Relaxed structures: P-3m1 Ta2C(0001) on Fm-3m TaN(100)

8 cells of Ta2C(0001) on 7 of TaN(100), with [11-20] along [011]; the film is strained by +1.1% and +0.0% in the plane and −0.2% along its normal. The learned potential PET-MAD placed the film on the substrate, for up to three pairs of terminations. DFT then relaxed up to 6 Å on each side of the interface, with the rest of the substrate held and the rest of the film rigid, and the same atoms of each slab alone.

The interface (24 C, 42 N and 90 Ta atoms), relaxed in r2SCAN+rVV10:
156
Lattice="3.1032 0 0 0 21.7221 0 0 0 40.32" pbc="T T F"
N 2.826 3.003 6.965
N 2.826 6.106 6.965
N 2.826 9.209 6.965
N 2.826 12.312 6.965
N 2.826 15.415 6.965
N 2.826 18.518 6.965
N 2.826 21.622 6.965
Ta 1.272 1.448 7.326
Ta 1.272 4.551 7.326
Ta 1.272 7.654 7.326
Ta 1.272 10.757 7.326
Ta 1.272 13.86 7.326
Ta 1.272 16.963 7.326
Ta 1.272 20.067 7.326
Ta 2.865 3.025 9.251
Ta 2.865 6.128 9.251
Ta 2.865 9.231 9.251
Ta 2.865 12.334 9.251
Ta 2.865 15.437 9.251
Ta 2.865 18.54 9.251
Ta 2.865 21.644 9.251
N 1.314 1.476 9.502
N 1.314 4.58 9.502
N 1.314 7.683 9.502
N 1.314 10.786 9.502
N 1.314 13.889 9.502
N 1.314 16.992 9.502
N 1.314 20.095 9.502
N 2.802 3.011 11.506
N 2.802 6.114 11.506
N 2.802 9.217 11.506
N 2.802 12.32 11.506
N 2.802 15.423 11.506
N 2.802 18.526 11.506
N 2.802 21.629 11.506
Ta 1.259 1.462 11.717
Ta 1.259 4.565 11.717
Ta 1.259 7.668 11.717
Ta 1.259 10.771 11.717
Ta 1.259 13.874 11.717
Ta 1.259 16.978 11.717
Ta 1.259 20.081 11.717
Ta 2.956 0.142 13.695
Ta 3.026 3.092 13.728
Ta 3.082 6.212 13.71
Ta 3.077 9.135 13.713
Ta 3.02 12.254 13.728
Ta 2.931 15.459 13.698
N 1.501 4.655 13.842
Ta 2.904 18.537 13.822
N 1.368 20.203 13.759
N 1.488 10.698 13.885
N 1.422 13.843 13.924
N 1.375 16.972 14.018
N 1.436 1.59 14.08
N 1.514 7.679 14.131
N 2.966 12.325 15.938
N 2.949 15.453 15.851
Ta 1.396 19.996 15.856
N 2.96 21.63 15.903
N 2.934 3.007 15.983
Ta 1.338 4.527 15.962
N 2.978 6.118 16.033
N 2.993 9.214 15.997
Ta 1.373 10.786 16.023
Ta 1.394 13.996 16.144
N 2.956 18.42 16.194
Ta 1.392 1.456 16.308
Ta 1.447 7.675 16.354
Ta 1.397 16.844 16.464
N 1.42 20.285 17.917
N 1.441 4.523 18.013
N 1.442 13.441 18.017
N 1.443 10.663 18.067
Ta 2.988 3.023 18.353
Ta 2.983 5.986 18.408
Ta 2.968 0.042 18.479
Ta 2.981 9.034 18.459
N 1.43 1.523 18.601
N 1.43 7.484 18.622
N 1.421 17.39 18.579
Ta 2.969 18.919 18.552
Ta 2.988 12.124 18.746
Ta 1.438 15.319 18.885
Ta 1.437 1.583 20.797
Ta 1.441 7.191 20.798
Ta 1.432 17.834 20.861
Ta 2.997 4.432 20.995
Ta 2.989 20.575 21.018
Ta 2.994 9.918 21.115
Ta 1.439 12.506 21.195
Ta 2.989 15.156 21.177
C 2.989 0.746 22.198
C 1.443 3.476 22.154
C 2.993 6.242 22.195
C 1.437 19.702 22.229
C 1.442 8.932 22.256
C 2.987 17.022 22.254
C 2.991 11.638 22.44
C 1.438 14.311 22.429
Ta 2.991 2.57 23.4
Ta 1.441 5.312 23.437
Ta 2.993 7.992 23.448
Ta 1.437 16.155 23.544
Ta 2.988 18.827 23.458
Ta 1.437 21.579 23.459
Ta 1.44 10.693 23.588
Ta 2.99 13.416 23.625
Ta 1.439 1.633 25.939
Ta 2.991 4.349 25.939
Ta 1.439 7.064 25.939
Ta 2.991 9.779 25.939
Ta 1.439 12.494 25.939
Ta 2.991 15.21 25.939
Ta 1.439 17.925 25.939
Ta 2.991 20.64 25.939
C 2.991 0.73 27.185
C 1.439 3.445 27.185
C 2.991 6.16 27.185
C 1.439 8.875 27.185
C 2.991 11.591 27.185
C 1.439 14.306 27.185
C 2.991 17.021 27.185
C 1.439 19.736 27.185
Ta 2.993 2.54 28.431
Ta 1.441 5.255 28.431
Ta 2.993 7.97 28.431
Ta 1.441 10.685 28.431
Ta 2.993 13.401 28.431
Ta 1.441 16.116 28.431
Ta 2.993 18.831 28.431
Ta 1.441 21.547 28.431
Ta 1.445 1.631 30.845
Ta 2.996 4.347 30.845
Ta 1.445 7.062 30.845
Ta 2.996 9.777 30.845
Ta 1.445 12.492 30.845
Ta 2.996 15.208 30.845
Ta 1.445 17.923 30.845
Ta 2.996 20.638 30.845
C 2.997 0.728 32.078
C 1.445 3.443 32.078
C 2.997 6.158 32.078
C 1.445 8.873 32.078
C 2.997 11.589 32.078
C 1.445 14.304 32.078
C 2.997 17.019 32.078
C 1.445 19.734 32.078
Ta 2.996 2.537 33.335
Ta 1.444 5.252 33.335
Ta 2.996 7.968 33.335
Ta 1.444 10.683 33.335
Ta 2.996 13.398 33.335
Ta 1.444 16.113 33.335
Ta 2.996 18.829 33.335
Ta 1.444 21.544 33.335

The strained slab of P-3m1 Ta2C(0001) alone (24 C and 48 Ta atoms), relaxed in r2SCAN+rVV10:
72
Lattice="3.1032 0 0 0 21.7221 0 0 0 25.6" pbc="T T F"
Ta 1.323 1.725 6.649
Ta 2.875 4.44 6.649
Ta 1.323 7.155 6.649
Ta 2.875 9.87 6.649
Ta 1.323 12.586 6.649
Ta 2.875 15.301 6.649
Ta 1.323 18.016 6.649
Ta 2.875 20.731 6.649
C 2.875 0.823 7.864
C 1.323 3.538 7.864
C 2.875 6.253 7.864
C 1.323 8.969 7.864
C 2.875 11.684 7.864
C 1.323 14.399 7.864
C 2.875 17.114 7.864
C 1.323 19.829 7.864
Ta 2.875 2.635 9.102
Ta 1.323 5.35 9.102
Ta 2.875 8.066 9.102
Ta 1.323 10.781 9.102
Ta 2.875 13.496 9.102
Ta 1.323 16.212 9.102
Ta 2.875 18.927 9.102
Ta 1.323 21.642 9.102
Ta 1.323 1.699 11.555
Ta 2.875 4.415 11.555
Ta 1.323 7.13 11.555
Ta 2.875 9.845 11.555
Ta 1.323 12.56 11.555
Ta 2.875 15.276 11.555
Ta 1.323 17.991 11.555
Ta 2.875 20.706 11.555
C 2.875 0.795 12.801
C 1.323 3.511 12.801
C 2.875 6.226 12.801
C 1.323 8.941 12.801
C 2.875 11.656 12.801
C 1.323 14.372 12.801
C 2.875 17.087 12.801
C 1.323 19.802 12.801
Ta 2.877 2.606 14.048
Ta 1.325 5.321 14.048
Ta 2.877 8.036 14.048
Ta 1.325 10.751 14.048
Ta 2.877 13.467 14.048
Ta 1.325 16.182 14.048
Ta 2.877 18.897 14.048
Ta 1.325 21.612 14.048
Ta 1.329 1.697 16.462
Ta 2.88 4.412 16.462
Ta 1.329 7.128 16.462
Ta 2.88 9.843 16.462
Ta 1.329 12.558 16.462
Ta 2.88 15.273 16.462
Ta 1.329 17.989 16.462
Ta 2.88 20.704 16.462
C 2.881 0.793 17.695
C 1.329 3.509 17.695
C 2.881 6.224 17.695
C 1.329 8.939 17.695
C 2.881 11.654 17.695
C 1.329 14.37 17.695
C 2.881 17.085 17.695
C 1.329 19.8 17.695
Ta 2.88 2.603 18.951
Ta 1.329 5.318 18.951
Ta 2.88 8.033 18.951
Ta 1.329 10.749 18.951
Ta 2.88 13.464 18.951
Ta 1.329 16.179 18.951
Ta 2.88 18.894 18.951
Ta 1.329 21.61 18.951
